Relaxed structures from a DFT study of Pt at the coincidence interface of Cu(111) with bcc Ta(110)

They can include metastable forms and reference structures, such as a clean host or a free molecule. Learned potentials proposed many of the starting structures, and made any amorphous part.

A periodic cell (Cu97PtTa40), relaxed in r2SCAN with the first 24 atoms held:
138
Lattice="7.5846 4.379 0 -2.5282 8.7579 0 0.9129 1.7468 23.9855" pbc="T T T"
Ta 0.338 3.872 20.048
Ta 3.619 4.77 20.002
Ta 6.896 5.652 20.015
Ta 4.634 7.392 20.05
Ta -0.975 8.268 20.037
Ta 0.043 10.903 19.997
Ta 3.338 11.817 20.033
Ta 1.357 6.507 20.109
Ta 2.33 9.189 20.098
Ta 5.619 10.016 20.083
Cu 1.108 2.26 22.237
Cu 2.27 4.449 22.222
Cu 5.094 4.63 22.236
Cu 1.385 11.192 22.22
Cu 3.554 6.615 22.31
Cu 6.22 6.824 22.319
Cu 0.084 9.008 22.298
Cu 5.026 13.202 22.303
Cu 4.904 8.844 22.408
Cu 3.815 10.988 22.425
Cu 6.289 11.154 22.401
Cu 7.389 9.021 22.455
Cu 1.112 6.769 22.619
Cu 2.482 8.844 22.604
Cu 2.802 2.084 0.338
Cu 0.245 2.039 0.412
Cu 4.058 4.243 0.401
Cu 6.583 4.233 0.392
Cu -0.978 8.667 0.376
Cu 2.8 10.809 0.415
Cu 1.517 4.204 0.499
Cu 5.306 6.416 0.505
Cu 1.526 8.645 0.503
Cu 4.07 8.596 0.513
Cu 5.344 10.836 0.455
Cu -1.035 4.238 0.589
Cu 2.799 6.378 0.554
Cu 0.241 6.458 0.598
Cu 1.543 1.335 2.468
Cu 2.806 3.509 2.497
Cu 5.33 3.513 2.483
Cu 6.595 5.692 2.507
Cu 1.523 10.092 2.506
Cu 4.041 10.077 2.523
Cu 5.326 12.281 2.49
Cu 0.258 3.494 2.551
Cu -1.038 5.699 2.596
Cu 1.506 5.681 2.583
Cu 4.054 5.681 2.555
Cu 0.241 7.908 2.566
Cu 2.765 7.878 2.562
Cu 5.29 7.87 2.589
Cu 0.272 0.588 4.557
Cu 1.532 2.778 4.564
Cu 4.058 2.776 4.559
Cu 0.225 4.957 4.622
Cu 2.775 4.96 4.595
Cu 5.323 4.964 4.567
Cu 1.489 7.143 4.632
Cu 4.016 7.144 4.625
Cu -1.034 7.151 4.63
Cu 6.568 7.151 4.594
Cu 0.252 9.348 4.594
Cu 2.765 9.328 4.603
Cu 5.273 9.332 4.64
Cu 4.049 11.527 4.567
Cu 0.258 2.049 6.607
Cu 2.781 2.042 6.632
Cu 1.494 4.24 6.634
Cu 4.045 4.235 6.605
Cu 6.583 4.219 6.603
Cu 5.295 6.428 6.633
Cu 2.774 10.768 6.63
Cu 0.218 6.409 6.707
Cu 2.743 6.413 6.69
Cu -1.023 8.601 6.676
Cu 1.495 8.584 6.692
Cu 4.004 8.586 6.726
Cu 6.54 8.61 6.68
Cu 5.273 10.779 6.71
Cu 2.751 3.544 8.636
Cu 6.577 5.68 8.609
Cu 2.774 12.21 8.604
Cu 1.473 1.327 8.684
Cu 0.24 3.508 8.685
Cu 4.039 5.713 8.667
Cu 1.482 10.029 8.698
Cu 5.262 12.233 8.75
Cu -1.031 5.692 8.792
Cu 1.488 5.678 8.786
Cu 0.223 7.863 8.785
Cu 5.312 7.886 8.765
Cu 3.998 10.023 8.824
Cu 2.754 7.828 8.856
Cu 5.326 4.889 10.555
Cu 1.427 11.579 10.598
Cu 6.666 7.027 10.725
Cu 1.552 2.843 10.763
Cu 2.915 5.056 10.827
Cu 0.05 9.421 10.77
Cu 5.212 13.667 10.814
Cu 0.242 4.844 10.878
Cu -1.097 7.21 10.873
Cu 4.252 7.171 10.928
Cu 5.378 9.392 10.916
Cu 3.896 11.484 10.908
Cu 1.361 6.988 10.978
Pt 2.575 9.235 11.09
Ta 0.959 1.715 13.114
Ta 1.938 4.335 13.122
Ta 5.266 5.256 13.063
Ta 6.279 7.878 13.139
Ta 1.773 11.344 13.113
Ta -0.307 6.102 13.179
Ta 2.958 6.958 13.187
Ta 0.738 8.702 13.166
Ta 4.041 9.601 13.215
Ta 5.032 12.242 13.168
Ta 0.334 3.907 15.436
Ta 3.619 4.772 15.388
Ta 6.902 5.667 15.402
Ta 4.625 7.401 15.45
Ta -0.927 8.285 15.446
Ta 0.081 10.906 15.398
Ta 3.367 11.796 15.435
Ta 1.344 6.524 15.476
Ta 2.359 9.159 15.476
Ta 5.643 10.037 15.485
Ta 0.963 1.714 17.718
Ta 1.972 4.344 17.731
Ta 5.247 5.217 17.716
Ta 1.708 11.345 17.725
Ta -0.302 6.08 17.799
Ta 2.975 6.974 17.781
Ta 6.263 7.835 17.757
Ta 0.705 8.713 17.777
Ta 3.988 9.601 17.797
Ta 5.002 12.227 17.752

A periodic cell (Cu97PtTa40), relaxed in r2SCAN with the first 24 atoms held:
138
Lattice="7.5846 4.379 0 -2.5282 8.7579 0 0.9129 1.7468 23.9855" pbc="T T T"
Ta 0.338 3.872 20.048
Ta 3.619 4.77 20.002
Ta 6.896 5.652 20.015
Ta 4.634 7.392 20.05
Ta -0.975 8.268 20.037
Ta 0.043 10.903 19.997
Ta 3.338 11.817 20.033
Ta 1.357 6.507 20.109
Ta 2.33 9.189 20.098
Ta 5.619 10.016 20.083
Cu 1.108 2.26 22.237
Cu 2.27 4.449 22.222
Cu 5.094 4.63 22.236
Cu 1.385 11.192 22.22
Cu 3.554 6.615 22.31
Cu 6.22 6.824 22.319
Cu 0.084 9.008 22.298
Cu 5.026 13.202 22.303
Cu 4.904 8.844 22.408
Cu 3.815 10.988 22.425
Cu 6.289 11.154 22.401
Cu 7.389 9.021 22.455
Cu 1.112 6.769 22.619
Cu 2.482 8.844 22.604
Cu 2.831 2.1 0.333
Cu 0.273 2.054 0.412
Cu 6.612 4.247 0.392
Cu 4.086 4.258 0.401
Cu -0.947 8.682 0.371
Cu 2.829 10.823 0.415
Cu 1.544 4.221 0.5
Cu 5.334 6.429 0.506
Cu 4.099 8.611 0.513
Cu 1.557 8.659 0.505
Cu 5.376 10.85 0.451
Cu -1.007 4.25 0.594
Cu 2.828 6.394 0.553
Cu 0.269 6.47 0.601
Cu 1.598 1.363 2.461
Cu 2.859 3.535 2.495
Cu 5.385 3.54 2.481
Cu 6.648 5.72 2.506
Cu 1.578 10.12 2.505
Cu 4.097 10.104 2.521
Cu 5.383 12.307 2.485
Cu 0.309 3.52 2.554
Cu -0.984 5.723 2.601
Cu 1.559 5.707 2.585
Cu 4.106 5.707 2.556
Cu 0.296 7.933 2.567
Cu 2.819 7.903 2.565
Cu 5.341 7.895 2.594
Cu 0.353 0.629 4.547
Cu 1.609 2.818 4.561
Cu 4.137 2.818 4.559
Cu 0.303 4.994 4.628
Cu 2.852 4.998 4.596
Cu 5.4 5.004 4.567
Cu -0.953 7.189 4.63
Cu 1.567 7.179 4.634
Cu 4.093 7.179 4.635
Cu 6.642 7.187 4.599
Cu 0.331 9.387 4.589
Cu 2.845 9.368 4.599
Cu 5.351 9.369 4.645
Cu 4.13 11.567 4.564
Cu 0.36 2.101 6.603
Cu 2.881 2.094 6.624
Cu 1.599 4.29 6.637
Cu 4.144 4.291 6.612
Cu 6.688 4.276 6.594
Cu 5.392 6.474 6.647
Cu 2.88 10.822 6.623
Cu 0.32 6.458 6.712
Cu 2.846 6.459 6.701
Cu 1.598 8.635 6.681
Cu 4.107 8.635 6.728
Cu -0.923 8.652 6.67
Cu 6.642 8.656 6.688
Cu 5.379 10.827 6.708
Cu 2.872 3.598 8.639
Cu 6.707 5.747 8.611
Cu 2.906 12.285 8.59
Cu 1.599 1.384 8.681
Cu 0.375 3.571 8.688
Cu 4.153 5.772 8.713
Cu 1.611 10.097 8.675
Cu 5.384 12.282 8.741
Cu 1.616 5.741 8.791
Cu -0.907 5.753 8.804
Cu 0.344 7.933 8.771
Cu 2.869 7.905 8.846
Cu 5.442 7.948 8.773
Cu 4.124 10.073 8.817
Cu 5.505 4.951 10.578
Cu 1.603 11.642 10.566
Cu 6.865 7.096 10.735
Cu 1.715 2.886 10.789
Cu 0.255 9.505 10.753
Cu 5.381 13.709 10.782
Cu 0.402 4.926 10.868
Cu 3.02 5.062 10.879
Cu 1.514 7.126 10.937
Cu -0.928 7.307 10.887
Cu 2.658 9.36 10.943
Cu 3.997 11.5 10.869
Cu 5.527 9.552 10.968
Pt 4.334 7.301 11.078
Ta 0.944 1.707 13.112
Ta 5.21 5.209 13.098
Ta 6.23 7.851 13.147
Ta 1.718 11.295 13.073
Ta 5.023 12.214 13.14
Ta 1.924 4.307 13.154
Ta -0.317 6.075 13.179
Ta 2.913 6.934 13.218
Ta 0.691 8.678 13.155
Ta 3.995 9.575 13.188
Ta 0.304 3.887 15.438
Ta 3.6 4.751 15.419
Ta 6.881 5.644 15.4
Ta -0.957 8.264 15.443
Ta 0.061 10.884 15.398
Ta 3.346 11.775 15.406
Ta 1.317 6.512 15.49
Ta 4.605 7.388 15.463
Ta 2.338 9.146 15.465
Ta 5.615 10.023 15.472
Ta 0.947 1.701 17.718
Ta 1.963 4.333 17.735
Ta 5.241 5.207 17.72
Ta 1.7 11.336 17.721
Ta 4.992 12.215 17.747
Ta -0.317 6.075 17.799
Ta 2.963 6.967 17.787
Ta 6.254 7.83 17.763
Ta 0.694 8.709 17.77
Ta 3.976 9.595 17.792

A periodic cell (Cu97PtTa40), relaxed in r2SCAN with the first 24 atoms held:
138
Lattice="7.5846 4.379 0 -2.5282 8.7579 0 0.9129 1.7468 23.9855" pbc="T T T"
Ta 0.338 3.872 20.048
Ta 3.619 4.77 20.002
Ta 6.896 5.652 20.015
Ta 4.634 7.392 20.05
Ta -0.975 8.268 20.037
Ta 0.043 10.903 19.997
Ta 3.338 11.817 20.033
Ta 1.357 6.507 20.109
Ta 2.33 9.189 20.098
Ta 5.619 10.016 20.083
Cu 1.108 2.26 22.237
Cu 2.27 4.449 22.222
Cu 5.094 4.63 22.236
Cu 1.385 11.192 22.22
Cu 3.554 6.615 22.31
Cu 6.22 6.824 22.319
Cu 0.084 9.008 22.298
Cu 5.026 13.202 22.303
Cu 4.904 8.844 22.408
Cu 3.815 10.988 22.425
Cu 6.289 11.154 22.401
Cu 7.389 9.021 22.455
Cu 1.112 6.769 22.619
Cu 2.482 8.844 22.604
Cu 2.822 2.115 0.334
Cu 0.265 2.07 0.413
Cu 4.077 4.273 0.4
Cu 6.603 4.262 0.392
Cu -0.957 8.697 0.371
Cu 2.82 10.839 0.415
Cu 1.537 4.237 0.502
Cu 5.324 6.444 0.506
Cu 4.091 8.628 0.513
Cu 1.547 8.674 0.502
Cu 5.366 10.866 0.451
Cu -1.016 4.266 0.592
Cu 2.82 6.411 0.557
Cu 0.259 6.486 0.598
Cu 1.581 1.391 2.464
Cu 2.844 3.565 2.496
Cu 5.367 3.568 2.483
Cu 6.632 5.749 2.507
Cu 1.56 10.148 2.505
Cu 4.079 10.133 2.523
Cu 5.364 12.337 2.486
Cu 0.294 3.55 2.554
Cu 1.542 5.737 2.584
Cu 4.091 5.736 2.557
Cu -1.002 5.753 2.597
Cu 2.802 7.935 2.564
Cu 5.326 7.926 2.591
Cu 0.277 7.962 2.563
Cu 0.326 0.669 4.553
Cu 1.588 2.858 4.562
Cu 4.111 2.857 4.561
Cu 0.279 5.037 4.624
Cu 2.829 5.041 4.593
Cu 5.376 5.044 4.57
Cu -0.981 7.232 4.629
Cu 1.541 7.225 4.628
Cu 4.071 7.225 4.625
Cu 6.621 7.23 4.596
Cu 0.305 9.428 4.592
Cu 2.819 9.412 4.604
Cu 5.327 9.412 4.643
Cu 4.104 11.607 4.567
Cu 2.849 2.143 6.635
Cu 0.332 2.154 6.602
Cu 1.567 4.344 6.63
Cu 4.11 4.339 6.609
Cu 6.655 4.322 6.602
Cu 5.362 6.533 6.637
Cu 2.845 10.877 6.635
Cu 0.287 6.516 6.703
Cu 2.814 6.522 6.677
Cu -0.957 8.703 6.677
Cu 1.564 8.695 6.69
Cu 4.075 8.693 6.725
Cu 6.61 8.71 6.685
Cu 5.346 10.882 6.71
Cu 5.383 3.594 8.607
Cu 2.826 3.657 8.644
Cu 6.668 5.811 8.596
Cu 1.559 1.435 8.697
Cu 0.333 3.631 8.678
Cu 4.101 5.842 8.67
Cu 1.575 10.173 8.706
Cu -0.931 5.822 8.791
Cu 1.586 5.815 8.758
Cu 0.312 8.006 8.78
Cu 2.834 7.976 8.838
Cu 5.383 8.012 8.782
Cu 4.083 10.153 8.821
Cu 5.348 12.342 8.761
Cu 5.416 5.081 10.537
Cu 4.049 2.99 10.614
Cu 6.759 7.181 10.71
Cu 1.631 2.925 10.778
Cu 0.446 4.997 10.831
Cu 0.239 9.59 10.793
Cu 5.292 13.787 10.793
Cu 2.979 5.173 10.862
Cu 1.531 7.201 10.92
Cu 4.255 7.299 10.943
Cu -0.918 7.439 10.912
Cu 2.663 9.395 10.946
Cu 3.893 11.624 10.9
Pt 5.482 9.575 11.08
Ta 0.972 1.671 13.105
Ta 1.957 4.291 13.142
Ta 5.248 5.155 13.058
Ta 1.706 11.26 13.106
Ta -0.307 6.035 13.173
Ta 2.959 6.896 13.19
Ta 6.228 7.8 13.157
Ta 0.719 8.634 13.159
Ta 3.964 9.537 13.222
Ta 5.049 12.165 13.162
Ta 0.322 3.863 15.436
Ta 3.614 4.726 15.406
Ta 6.89 5.624 15.384
Ta -0.943 8.242 15.446
Ta 0.066 10.86 15.407
Ta 3.358 11.751 15.422
Ta 1.332 6.484 15.473
Ta 4.61 7.355 15.466
Ta 2.343 9.115 15.483
Ta 5.629 9.991 15.478
Ta 0.953 1.692 17.718
Ta 1.963 4.322 17.734
Ta 5.246 5.196 17.715
Ta 1.702 11.328 17.725
Ta -0.309 6.062 17.799
Ta 2.97 6.954 17.781
Ta 6.257 7.818 17.761
Ta 0.697 8.694 17.775
Ta 3.98 9.585 17.798
Ta 4.999 12.205 17.751

A periodic cell (Cu97PtTa40), relaxed in r2SCAN with the first 24 atoms held:
138
Lattice="7.5846 4.379 0 -2.5282 8.7579 0 0.9129 1.7468 23.9855" pbc="T T T"
Ta 0.338 3.872 20.048
Ta 3.619 4.77 20.002
Ta 6.896 5.652 20.015
Ta 4.634 7.392 20.05
Ta -0.975 8.268 20.037
Ta 0.043 10.903 19.997
Ta 3.338 11.817 20.033
Ta 1.357 6.507 20.109
Ta 2.33 9.189 20.098
Ta 5.619 10.016 20.083
Cu 1.108 2.26 22.237
Cu 2.27 4.449 22.222
Cu 5.094 4.63 22.236
Cu 1.385 11.192 22.22
Cu 3.554 6.615 22.31
Cu 6.22 6.824 22.319
Cu 0.084 9.008 22.298
Cu 5.026 13.202 22.303
Cu 4.904 8.844 22.408
Cu 3.815 10.988 22.425
Cu 6.289 11.154 22.401
Cu 7.389 9.021 22.455
Cu 1.112 6.769 22.619
Cu 2.482 8.844 22.604
Cu 2.811 2.072 0.336
Cu 0.253 2.026 0.411
Cu 4.067 4.231 0.402
Cu 6.592 4.221 0.391
Cu -0.968 8.654 0.376
Cu 2.809 10.798 0.414
Cu 1.524 4.19 0.498
Cu 5.314 6.403 0.505
Cu 1.537 8.633 0.505
Cu 4.08 8.584 0.511
Cu 5.355 10.823 0.454
Cu -1.025 4.224 0.591
Cu 0.251 6.445 0.599
Cu 2.808 6.363 0.55
Cu 1.561 1.314 2.464
Cu 2.821 3.486 2.496
Cu 5.349 3.49 2.48
Cu 6.611 5.67 2.505
Cu 1.542 10.072 2.504
Cu 4.061 10.054 2.52
Cu 5.346 12.259 2.488
Cu 0.272 3.47 2.554
Cu -1.019 5.674 2.599
Cu 1.522 5.656 2.582
Cu 4.068 5.657 2.556
Cu 5.305 7.846 2.591
Cu 0.261 7.884 2.565
Cu 2.784 7.852 2.561
Cu 0.299 0.558 4.551
Cu 1.554 2.745 4.565
Cu 4.083 2.748 4.556
Cu 0.251 4.92 4.629
Cu 2.796 4.926 4.6
Cu 5.347 4.932 4.566
Cu -1.003 7.118 4.627
Cu 1.516 7.103 4.631
Cu 4.039 7.107 4.635
Cu 6.588 7.115 4.598
Cu 0.279 9.315 4.584
Cu 2.793 9.295 4.593
Cu 5.299 9.296 4.642
Cu 4.079 11.495 4.561
Cu 0.287 2.007 6.609
Cu 2.815 1.999 6.617
Cu 1.525 4.191 6.649
Cu 4.076 4.197 6.607
Cu 6.618 4.183 6.593
Cu 5.324 6.381 6.647
Cu 2.813 10.728 6.614
Cu 0.255 6.357 6.711
Cu 2.776 6.362 6.71
Cu 1.53 8.534 6.669
Cu 4.035 8.541 6.728
Cu -0.986 8.56 6.664
Cu 6.573 8.558 6.688
Cu 5.314 10.736 6.699
Cu 2.803 3.482 8.634
Cu 6.619 5.63 8.622
Cu 2.822 12.168 8.585
Cu 0.277 3.443 8.712
Cu 4.087 5.656 8.708
Cu -1.002 10.036 8.674
Cu 1.536 9.962 8.654
Cu 5.3 12.188 8.725
Cu -0.995 5.624 8.79
Cu 1.536 5.6 8.816
Cu 0.258 7.8 8.76
Cu 5.345 7.828 8.776
Cu 4.039 9.975 8.805
Cu 2.786 7.784 8.855
Cu 1.527 11.456 10.542
Cu 5.423 4.793 10.592
Cu 0.176 9.351 10.729
Cu 1.646 2.778 10.772
Cu 6.687 6.947 10.77
Cu -1.125 7.143 10.837
Cu 5.316 13.631 10.787
Cu 0.228 4.724 10.909
Cu 3.035 4.927 10.883
Cu 4.249 7.136 10.928
Cu 5.359 9.324 10.908
Cu 3.944 11.386 10.897
Cu 2.662 9.244 10.959
Pt 1.419 6.964 11.093
Ta 0.931 1.753 13.099
Ta 5.265 5.292 13.09
Ta 6.242 7.922 13.145
Ta 1.727 11.399 13.064
Ta 1.903 4.385 13.154
Ta -0.32 6.148 13.178
Ta 2.989 7.004 13.215
Ta 0.743 8.763 13.173
Ta 3.996 9.652 13.196
Ta 5.001 12.27 13.154
Ta 0.316 3.932 15.439
Ta 3.605 4.799 15.406
Ta 6.893 5.694 15.408
Ta -0.947 8.312 15.443
Ta 0.069 10.929 15.378
Ta 3.349 11.825 15.42
Ta 1.331 6.56 15.481
Ta 4.618 7.435 15.468
Ta 2.353 9.195 15.48
Ta 5.627 10.068 15.471
Ta 0.957 1.723 17.718
Ta 1.965 4.355 17.735
Ta 5.243 5.226 17.72
Ta 1.701 11.358 17.72
Ta 5 12.239 17.749
Ta -0.311 6.094 17.8
Ta 2.97 6.985 17.788
Ta 6.259 7.85 17.761
Ta 0.701 8.726 17.774
Ta 3.979 9.617 17.793

A periodic cell (Cu97PtTa40), relaxed in r2SCAN with the first 24 atoms held:
138
Lattice="7.5846 4.379 0 -2.5282 8.7579 0 0.9129 1.7468 23.9855" pbc="T T T"
Ta 0.338 3.872 20.048
Ta 3.619 4.77 20.002
Ta 6.896 5.652 20.015
Ta 4.634 7.392 20.05
Ta -0.975 8.268 20.037
Ta 0.043 10.903 19.997
Ta 3.338 11.817 20.033
Ta 1.357 6.507 20.109
Ta 2.33 9.189 20.098
Ta 5.619 10.016 20.083
Cu 1.108 2.26 22.237
Cu 2.27 4.449 22.222
Cu 5.094 4.63 22.236
Cu 1.385 11.192 22.22
Cu 3.554 6.615 22.31
Cu 6.22 6.824 22.319
Cu 0.084 9.008 22.298
Cu 5.026 13.202 22.303
Cu 4.904 8.844 22.408
Cu 3.815 10.988 22.425
Cu 6.289 11.154 22.401
Cu 7.389 9.021 22.455
Cu 1.112 6.769 22.619
Cu 2.482 8.844 22.604
Cu 2.792 2.105 0.336
Cu 0.236 2.06 0.415
Cu 4.048 4.264 0.403
Cu 6.572 4.253 0.394
Cu -0.989 8.687 0.375
Cu 2.789 10.829 0.415
Cu 1.51 4.227 0.503
Cu 5.296 6.436 0.503
Cu 4.06 8.62 0.515
Cu 1.516 8.666 0.5
Cu 5.333 10.857 0.455
Cu -1.044 4.259 0.587
Cu 2.792 6.402 0.557
Cu 0.229 6.48 0.592
Cu 1.523 1.373 2.471
Cu 2.788 3.545 2.501
Cu 5.31 3.548 2.486
Cu 6.576 5.731 2.509
Cu 1.501 10.13 2.509
Cu 4.021 10.117 2.525
Cu 5.304 12.319 2.493
Cu 0.242 3.533 2.552
Cu -1.057 5.739 2.591
Cu 1.488 5.723 2.579
Cu 4.038 5.72 2.554
Cu 0.218 7.947 2.561
Cu 2.746 7.92 2.562
Cu 5.273 7.91 2.585
Cu 0.24 0.641 4.561
Cu 1.506 2.83 4.57
Cu 4.029 2.829 4.572
Cu 0.202 5.016 4.614
Cu 2.751 5.016 4.589
Cu 5.295 5.015 4.568
Cu -1.066 7.208 4.627
Cu 1.457 7.206 4.622
Cu 3.991 7.203 4.616
Cu 6.544 7.207 4.591
Cu 0.219 9.402 4.601
Cu 2.734 9.388 4.61
Cu 5.246 9.39 4.633
Cu 4.017 11.578 4.577
Cu 0.225 2.115 6.608
Cu 1.464 4.314 6.623
Cu 4.007 4.305 6.613
Cu 6.54 4.282 6.614
Cu 5.262 6.497 6.618
Cu 2.745 2.109 6.651
Cu 0.177 6.489 6.696
Cu 2.701 6.496 6.659
Cu -1.07 8.669 6.685
Cu 1.453 8.666 6.702
Cu 3.967 8.664 6.719
Cu 6.507 8.685 6.664
Cu 2.735 10.841 6.66
Cu 5.236 10.848 6.714
Cu 5.238 3.542 8.639
Cu 2.693 3.628 8.645
Cu 3.968 5.822 8.633
Cu 6.533 5.754 8.6
Cu 1.431 1.396 8.707
Cu 0.198 3.593 8.657
Cu 1.442 5.783 8.745
Cu 5.265 7.971 8.73
Cu 1.446 10.128 8.75
Cu -1.064 5.78 8.787
Cu 2.702 7.941 8.841
Cu 0.179 7.966 8.79
Cu 3.966 10.099 8.848
Cu 5.214 12.307 8.774
Cu 5.209 5.073 10.53
Cu 3.809 2.952 10.667
Cu 6.584 7.145 10.666
Cu 1.435 2.89 10.764
Cu 0.255 4.954 10.828
Cu 7.678 5.018 10.833
Cu 2.81 5.187 10.795
Cu 0.064 9.52 10.818
Cu 1.369 7.154 10.944
Cu -1.08 7.311 10.891
Cu 4.156 7.33 10.904
Cu 5.403 9.459 10.925
Cu 2.516 9.291 11.004
Pt 3.773 11.542 11.065
Ta 0.99 1.687 13.126
Ta 1.987 4.286 13.116
Ta 5.317 5.188 13.067
Ta 6.282 7.842 13.113
Ta 1.8 11.268 13.131
Ta -0.261 6.058 13.169
Ta 2.969 6.907 13.162
Ta 0.738 8.657 13.182
Ta 4.024 9.529 13.2
Ta 5.095 12.189 13.203
Ta 0.349 3.878 15.425
Ta 3.643 4.739 15.389
Ta 6.914 5.635 15.403
Ta 4.639 7.368 15.434
Ta 0.101 10.875 15.408
Ta 3.388 11.754 15.443
Ta 1.366 6.491 15.471
Ta -0.907 8.252 15.472
Ta 2.375 9.117 15.482
Ta 5.659 9.997 15.471
Ta 0.964 1.701 17.721
Ta 1.981 4.331 17.728
Ta 5.255 5.204 17.715
Ta 1.714 11.331 17.732
Ta -0.295 6.062 17.795
Ta 2.984 6.96 17.774
Ta 6.269 7.823 17.753
Ta 0.715 8.697 17.782
Ta 3.997 9.586 17.797
Ta 5.014 12.209 17.758

A periodic cell (Cu97PtTa40), relaxed in r2SCAN with the first 24 atoms held:
138
Lattice="7.5846 4.379 0 -2.5282 8.7579 0 0.9129 1.7468 23.9855" pbc="T T T"
Ta 0.338 3.872 20.048
Ta 3.619 4.77 20.002
Ta 6.896 5.652 20.015
Ta 4.634 7.392 20.05
Ta -0.975 8.268 20.037
Ta 0.043 10.903 19.997
Ta 3.338 11.817 20.033
Ta 1.357 6.507 20.109
Ta 2.33 9.189 20.098
Ta 5.619 10.016 20.083
Cu 1.108 2.26 22.237
Cu 2.27 4.449 22.222
Cu 5.094 4.63 22.236
Cu 1.385 11.192 22.22
Cu 3.554 6.615 22.31
Cu 6.22 6.824 22.319
Cu 0.084 9.008 22.298
Cu 5.026 13.202 22.303
Cu 4.904 8.844 22.408
Cu 3.815 10.988 22.425
Cu 6.289 11.154 22.401
Cu 7.389 9.021 22.455
Cu 1.112 6.769 22.619
Cu 2.482 8.844 22.604
Cu 2.841 2.081 0.335
Cu 0.282 2.034 0.411
Cu 4.096 4.238 0.401
Cu 6.622 4.229 0.391
Cu -0.936 8.663 0.371
Cu 2.841 10.805 0.415
Cu 1.553 4.199 0.496
Cu 5.343 6.41 0.507
Cu 1.568 8.639 0.507
Cu 4.11 8.59 0.51
Cu 5.387 10.831 0.45
Cu -0.996 4.23 0.596
Cu 0.281 6.449 0.605
Cu 2.836 6.372 0.551
Cu 1.618 1.327 2.459
Cu 2.876 3.5 2.493
Cu 5.405 3.505 2.478
Cu 6.665 5.685 2.505
Cu 1.6 10.086 2.503
Cu 4.119 10.067 2.518
Cu 5.405 12.273 2.481
Cu 0.327 3.483 2.555
Cu -0.964 5.686 2.606
Cu 1.576 5.667 2.587
Cu 4.121 5.67 2.558
Cu 0.318 7.897 2.567
Cu 2.84 7.864 2.563
Cu 5.359 7.858 2.598
Cu 0.383 0.581 4.543
Cu 1.636 2.766 4.561
Cu 4.166 2.77 4.551
Cu 0.331 4.935 4.638
Cu 2.876 4.943 4.606
Cu 5.425 4.952 4.567
Cu -0.921 7.137 4.628
Cu 1.598 7.119 4.631
Cu 4.118 7.123 4.642
Cu 6.668 7.134 4.604
Cu 0.363 9.337 4.582
Cu 2.877 9.316 4.591
Cu 5.381 9.315 4.65
Cu 4.163 11.518 4.553
Cu 0.395 2.038 6.606
Cu 2.922 2.032 6.614
Cu 4.179 4.222 6.614
Cu 2.922 10.76 6.603
Cu 4.2 12.974 6.584
Cu 1.632 4.215 6.661
Cu 0.361 6.379 6.713
Cu 2.884 6.382 6.72
Cu 5.428 6.405 6.657
Cu -0.881 8.589 6.655
Cu 1.639 8.556 6.658
Cu 4.144 8.563 6.729
Cu 6.676 8.583 6.705
Cu 5.419 10.762 6.701
Cu 6.758 5.676 8.623
Cu 1.671 9.992 8.628
Cu 2.963 12.213 8.575
Cu 0.409 3.482 8.729
Cu 2.929 3.511 8.66
Cu 4.229 5.683 8.729
Cu 0.384 7.836 8.742
Cu -0.872 10.074 8.659
Cu 5.43 12.218 8.72
Cu 1.663 5.646 8.828
Cu -0.87 5.663 8.801
Cu 5.471 7.858 8.803
Cu 4.162 9.989 8.791
Cu 2.916 7.803 8.852
Cu 1.723 11.465 10.524
Cu 5.645 4.825 10.62
Cu 0.342 9.391 10.685
Cu 1.776 2.779 10.809
Cu 6.842 7.006 10.79
Cu -0.937 7.204 10.848
Cu 4.109 11.381 10.838
Cu 5.5 13.671 10.765
Cu 0.389 4.831 10.901
Cu 1.494 7.069 10.943
Cu 2.752 9.22 10.934
Cu 5.524 9.385 10.94
Pt 3.144 5.005 11.046
Cu 4.382 7.257 10.99
Ta 0.913 1.733 13.118
Ta 5.178 5.281 13.108
Ta 0.697 8.718 13.127
Ta 1.671 11.366 13.066
Ta 4.976 12.271 13.131
Ta 1.863 4.355 13.197
Ta -0.356 6.125 13.177
Ta 2.932 7.005 13.197
Ta 6.229 7.899 13.168
Ta 3.99 9.636 13.172
Ta 3.582 4.794 15.427
Ta 6.862 5.677 15.406
Ta -0.969 8.297 15.431
Ta 0.052 10.916 15.397
Ta 3.323 11.809 15.403
Ta 0.284 3.921 15.466
Ta 1.306 6.552 15.477
Ta 4.588 7.43 15.468
Ta 2.326 9.181 15.451
Ta 5.596 10.059 15.47
Ta 0.947 1.714 17.72
Ta 1.953 4.349 17.742
Ta 5.235 5.221 17.724
Ta 1.694 11.35 17.719
Ta 4.984 12.23 17.743
Ta -0.324 6.095 17.796
Ta 2.955 6.984 17.787
Ta 6.245 7.845 17.768
Ta 0.689 8.722 17.766
Ta 3.967 9.611 17.787
